Relaxed surfaces of Tl5Cu4Sc10S20 (P2/m)

Miller indices refer to the conventional cell with roughly a = 6.5 Å, b = 3.7 Å, c = 34.3 Å, beta = 90.0°. A slab's termination, or an adsorbate's site, needn't be the most stable one. Unless it was free, the lattice is the bulk crystal's, which may come from another functional.

A (212) slab (20 Cu, 100 S, 50 Sc and 25 Tl atoms), relaxed in r2SCAN+rVV10 with the first 73 atoms held:
195
Lattice="9.8764 0 0 -4.1563 34.582 0 0 0 27.1108" pbc="T T F"
Tl -1.374 13.484 11.279
S 6.388 11.136 11.363
S -2.79 26.208 11.411
S -0.619 29.296 11.496
Sc 4.266 9.676 11.564
Sc 4.963 24.757 11.611
S -0.001 5.057 11.699
S 2.162 8.167 11.779
S 2.853 23.266 11.822
Cu -2.717 28.461 11.813
Sc 7.741 3.533 11.877
Tl 0.737 20.946 11.908
S -1.376 18.59 11.994
S 5.641 2.128 12.111
Cu 0.083 7.269 12.11
Sc 6.383 17.121 12.199
Cu 2.807 26.972 12.289
S -2.75 32.114 12.288
S 4.266 15.652 12.404
Tl 2.153 13.296 12.49
Sc 5.026 30.709 12.521
Cu 5.607 5.781 12.585
S 0.037 10.976 12.577
S 0.729 26.075 12.62
S 2.891 29.185 12.699
Sc 7.804 9.485 12.787
Sc -1.376 24.566 12.834
S 3.509 4.945 12.902
S 5.68 8.034 12.987
S 6.378 23.106 13.035
Sc 1.421 3.335 13.121
Tl 4.264 20.758 13.12
S 2.147 18.422 13.203
S 9.163 1.965 13.321
Sc 0.03 16.951 13.409
Tl 2.89 34.242 13.409
S 0.773 31.936 13.497
S 7.79 15.479 13.614
Tl 5.673 13.144 13.698
Sc -1.361 30.567 13.696
S 3.558 10.795 13.782
S 4.257 25.868 13.83
S -3.449 28.956 13.915
Sc 1.437 9.336 13.983
Sc 2.133 24.417 14.03
S 7.045 4.717 14.118
S -0.668 7.827 14.197
S 0.023 22.926 14.24
Cu 4.33 28.121 14.232
Sc 4.911 3.193 14.296
Tl -2.093 20.606 14.327
S 5.671 18.25 14.413
S 2.811 1.788 14.53
Cu 7.13 6.929 14.528
Sc 3.553 16.781 14.618
Cu -0.023 26.632 14.708
S 4.296 31.774 14.706
S 1.436 15.312 14.823
Tl -0.676 12.956 14.909
Sc 2.196 30.369 14.94
Cu 2.777 5.441 15.004
S 7.084 10.636 14.996
S -2.101 25.735 15.039
S 0.062 28.845 15.118
Sc 4.974 9.144 15.206
S 0.679 4.605 15.321
Sc 5.67 24.226 15.253
S 2.85 7.694 15.406
Sc 8.468 2.995 15.54
Tl 1.434 20.418 15.539
S 3.548 22.766 15.454
S -0.683 18.082 15.622
S 6.334 1.625 15.74
S 2.957 32.292 7.127
Tl 7.725 13.221 7.178
S 5.686 11.333 7.497
S 6.329 26.569 7.659
S -1.146 29.894 7.817
S 9.105 5.425 7.956
Tl -0.003 21.135 8
Sc 1.015 31.219 7.966
S 1.598 8.771 8.079
S 2.285 23.896 8.084
Cu -1.75 27.798 8.05
Sc 3.72 10.028 8.222
S -2.162 18.959 8.192
Cu 1.051 6.613 8.339
Sc 4.333 25.21 8.292
S 5.057 2.794 8.389
Tl 3.254 0.419 8.555
Sc 7.145 3.939 8.583
Tl 1.553 14.119 8.667
S 3.7 16.258 8.652
S -3.44 32.682 8.713
Sc 5.771 17.573 8.842
S -0.749 11.545 8.947
S -0.027 26.523 8.882
Sc 4.298 31.39 8.937
S 2.765 5.379 9.184
S 2.293 29.601 9.242
Sc 7.078 10.131 9.26
Tl 3.516 21.63 9.298
Sc -2.085 25.208 9.287
S 5.072 8.456 9.441
S 5.757 23.581 9.405
Cu 0.183 28.751 9.428
S 1.358 19.034 9.529
Sc 0.7 4.015 9.59
S 8.591 2.395 9.727
Cu 2.964 7.584 9.692
Cu 5.718 27.365 9.739
Sc -0.697 17.695 9.835
Tl 5.019 13.829 9.881
S 7.203 15.964 9.943
S 0.138 32.488 9.881
Cu 8.513 6.17 10.047
Sc -2.03 31.09 10.01
S 2.878 11.377 10.093
S 3.595 26.462 10.225
S 5.735 29.557 10.223
Sc 0.746 9.849 10.283
Sc 1.401 24.916 10.266
S 6.393 5.301 10.496
S 8.52 8.397 10.501
Tl 7.093 21.044 10.524
S -0.664 23.43 10.49
Sc 4.251 3.691 10.575
S 2.124 2.291 10.8
S 4.989 18.777 10.794
Sc 2.824 17.331 10.871
Tl -4.01 34.436 10.949
S 0.735 15.858 10.993
S 3.597 32.331 11.127
Sc 1.478 30.871 11.34
Sc 7.094 16.632 15.77
Tl -0.064 34.062 15.898
S 5.005 15.105 15.965
S -2.062 31.605 16.019
Tl 2.856 12.953 16.197
Sc 5.689 30.209 16.235
S 0.724 10.487 16.322
S 1.43 25.499 16.303
S 3.545 28.597 16.318
Sc -0.665 24.033 16.545
S 4.202 4.368 16.593
S 6.347 7.455 16.6
Sc 8.506 9.037 16.557
S 7.052 22.57 16.662
Sc 2.101 2.826 16.813
Cu 1.428 27.722 16.768
S -0.068 1.419 16.996
S 2.875 17.86 16.97
Tl 4.929 20.346 16.976
Cu 4.231 6.558 17.089
Cu -2.912 26.318 17.13
S 1.353 31.498 17.096
S -1.375 14.901 17.217
Sc 0.797 16.396 17.224
Sc -0.636 29.882 17.228
Cu -0.112 5.187 17.386
S 4.174 10.34 17.387
S 4.862 25.434 17.389
Sc 2.165 8.72 17.526
S 7.661 4.325 17.59
Sc 2.863 23.741 17.585
S -2.7 28.518 17.645
Tl 6.279 12.598 17.742
Sc 5.629 2.566 17.922
S 0.096 7.405 17.942
S 0.819 22.361 17.873
S 6.275 17.753 17.969
S 3.503 1.262 18.137
Sc 4.293 16.006 18.161
Tl -1.348 19.686 18.178
Sc 2.799 29.952 18.235
Tl -3.168 33.463 18.279
S 2.195 14.683 18.434
S 4.885 31.104 18.424
Sc 5.607 8.751 18.524
Cu -0.984 27.275 18.478
Sc 6.217 23.838 18.582
S 7.649 10.052 18.716
S -1.54 25.126 18.731
Cu 1.813 6.143 18.785
Tl 0.063 12.472 18.758
Sc 8.927 2.722 18.896
S 0.835 28.467 18.856
S 1.216 4.048 19
Sc 7.668 16.16 19.148
S 3.619 7.36 19.159
S 4.286 22.454 19.235
S -0.107 17.435 19.388
Tl 2.153 20.259 19.427
S 6.975 1.677 19.74
S 5.754 14.839 19.818

A (213) slab (20 Cu, 100 S, 50 Sc and 25 Tl atoms), relaxed in r2SCAN+rVV10 with the first 78 atoms held:
195
Lattice="9.8764 0 0 -1.3264 35.0057 0 0 0 26.4758" pbc="T T F"
Cu 1.42 28.337 11.008
S 5.659 6.009 11.295
S 0.76 19.745 11.329
S -0.658 27.42 11.276
Sc 3.524 4.476 11.367
S 2.172 12.096 11.38
Sc 8.52 18.263 11.433
Tl 2.877 22.081 11.408
Sc 7.114 25.899 11.386
S 5.739 33.467 11.362
S 1.424 3.058 11.503
Sc 0.05 10.626 11.48
Tl 4.286 14.444 11.458
S 6.403 16.78 11.536
S 4.992 24.429 11.485
Sc 3.639 32.049 11.498
S 7.822 9.105 11.589
S 1.505 30.517 11.57
Cu 5.743 8.188 11.857
Cu 1.391 6.67 12.229
S 9.169 5.814 12.487
S 4.284 19.489 12.524
S 2.87 27.129 12.469
Tl 2.83 0.506 12.627
Sc 7.081 4.193 12.595
S 5.697 11.853 12.58
Sc 2.167 18.009 12.627
Tl 6.397 21.845 12.602
Sc 0.746 25.668 12.568
S -0.613 33.206 12.556
S 4.947 2.813 12.699
Sc 3.587 10.351 12.686
Tl 7.813 14.173 12.653
S 0.05 16.53 12.731
S 8.513 24.166 12.675
Sc 7.129 31.826 12.66
S 1.463 8.889 12.785
S 5.041 30.204 12.768
Cu 2.943 29.349 13.026
Cu 8.467 27.831 13.398
S 2.829 5.502 13.685
S 7.806 19.238 13.719
S 6.388 26.913 13.666
Sc 0.695 3.97 13.757
S 9.218 11.59 13.77
Tl 1.456 13.938 13.847
Sc 5.69 17.756 13.822
Tl 0.047 21.574 13.797
Sc 4.284 25.393 13.775
S 2.909 32.96 13.752
S 8.471 2.552 13.893
Sc 7.096 10.119 13.869
S 3.574 16.274 13.926
S 2.162 23.923 13.875
Sc 0.809 31.542 13.888
S 4.992 8.599 13.979
S 8.551 30.01 13.96
Cu 2.913 7.681 14.247
Cu 8.437 6.163 14.619
S 6.339 5.308 14.877
S 1.454 18.983 14.914
S 0.04 26.623 14.859
S 6.433 32.7 14.945
Tl 0 0 15.017
Sc 4.251 3.686 14.984
S 2.867 11.347 14.969
Tl 4.983 13.667 15.043
Sc -0.663 17.503 15.017
Tl 3.567 21.339 14.991
Sc 7.793 25.162 14.958
Sc 4.299 31.319 15.05
S 2.117 2.306 15.089
Sc 0.757 9.844 15.076
S 7.096 16.023 15.12
S 5.683 23.659 15.065
S 8.51 8.383 15.175
S 2.211 29.698 15.157
Cu 0.113 28.842 15.415
Tl 3.565 14.744 7.509
Tl 2.122 22.536 7.486
S 4.879 6.656 7.591
S 1.439 12.649 7.615
S 0 20.392 7.581
S 8.499 28.037 7.551
S 4.906 34.068 7.644
Tl 8.805 1.466 7.784
S 0.844 3.954 7.842
S 5.831 17.752 7.816
S 4.459 25.351 7.759
S 7.261 9.966 7.946
S 0.889 31.378 7.938
Cu 6.707 7.804 8.041
Sc 2.903 5.135 8.103
Sc 7.909 18.988 8.136
Sc 6.507 26.681 8.063
Sc 9.377 11.233 8.183
Sc 2.944 32.686 8.154
Cu -0.711 29.962 8.482
S 8.425 6.511 8.78
Tl 5.661 22.985 8.786
Tl 7.027 15.379 8.874
S 3.487 20.385 8.926
S 2.101 27.874 8.85
S 8.48 34.061 8.949
S 4.901 12.647 8.982
S 4.356 3.516 9.123
Sc 6.359 5.12 9.116
S -0.561 17.285 9.135
Sc 1.459 18.969 9.124
S 7.881 24.955 9.094
Sc 0.015 26.592 9.081
Sc 6.436 32.757 9.123
Sc 2.856 11.254 9.193
S 4.43 31.009 9.151
S 0.856 9.562 9.266
Cu 3.921 28.903 9.41
Cu 8.63 8.663 9.463
Cu 4.288 7.236 9.731
Tl 0.792 14.618 10.03
Tl -0.65 22.263 10.005
Sc 3.519 26.099 10.025
Tl 5.756 0.934 10.141
Sc 0.031 4.706 10.07
S 2.168 6.342 10.115
Sc 4.938 18.571 10.091
Sc 0.02 32.407 10.113
S 7.781 3.334 10.211
Sc 6.388 10.9 10.21
S 8.545 12.379 10.178
S 2.868 17.089 10.185
S 7.115 20.03 10.18
S 1.426 24.664 10.153
S 5.683 27.659 10.154
S 7.871 30.787 10.181
S 2.218 33.754 10.205
S 4.291 9.424 10.345
Cu 5.926 29.849 10.738
Cu 5.481 27.321 15.681
S -0.023 4.972 16.132
Sc 7.749 3.392 16.225
S -0.664 23.387 16.218
S 0.113 32.45 16.206
S 5.591 2.006 16.312
S 2.125 8.048 16.342
S 6.385 11.085 16.273
S 0.738 15.735 16.276
S 4.99 18.681 16.265
Sc 1.522 24.804 16.304
S 3.561 26.334 16.257
S 5.725 29.48 16.264
Sc 4.319 9.603 16.41
Tl 8.488 13.52 16.44
Sc 2.918 17.204 16.359
Tl 7.1 21.15 16.397
Sc 7.89 31.087 16.396
Cu 0.004 7.12 16.771
Cu 5.554 5.721 16.98
Cu 7.483 28.279 17.034
S 3.452 4.861 17.13
Sc 1.419 3.086 17.331
S -0.033 10.871 17.349
Sc 6.4 16.805 17.324
S 8.418 18.481 17.313
Sc 5.011 24.434 17.297
S 7.008 26.136 17.267
Sc 1.536 30.642 17.33
S 3.543 32.213 17.304
S 9.194 1.741 17.399
Sc 7.808 9.249 17.361
S 4.372 15.39 17.526
S 2.997 23.007 17.484
Tl 2.212 12.825 17.613
Tl 0.83 20.405 17.589
S -0.535 29.244 17.574
Tl 5.803 34.3 17.595
S 5.754 7.9 17.685
Cu 2.234 27.224 17.95
Sc 4.723 3.142 18.3
Sc -0.05 16.787 18.318
Sc 8.514 24.496 18.264
Cu 7.477 6.576 18.43
Sc 1.39 9.175 18.356
Sc 4.886 30.497 18.354
S 6.883 4.471 18.503
S 0.696 25.714 18.503
S 2.029 18.024 18.632
S 6.953 31.724 18.644
S 3.438 10.458 18.651
S 6.526 23.069 18.807
S 9.27 7.777 18.897
S 7.858 15.385 18.876
S 2.884 29.125 18.88
Tl 5.732 13.274 18.989
Tl 4.399 20.936 18.953
S 2.751 2.081 19.088
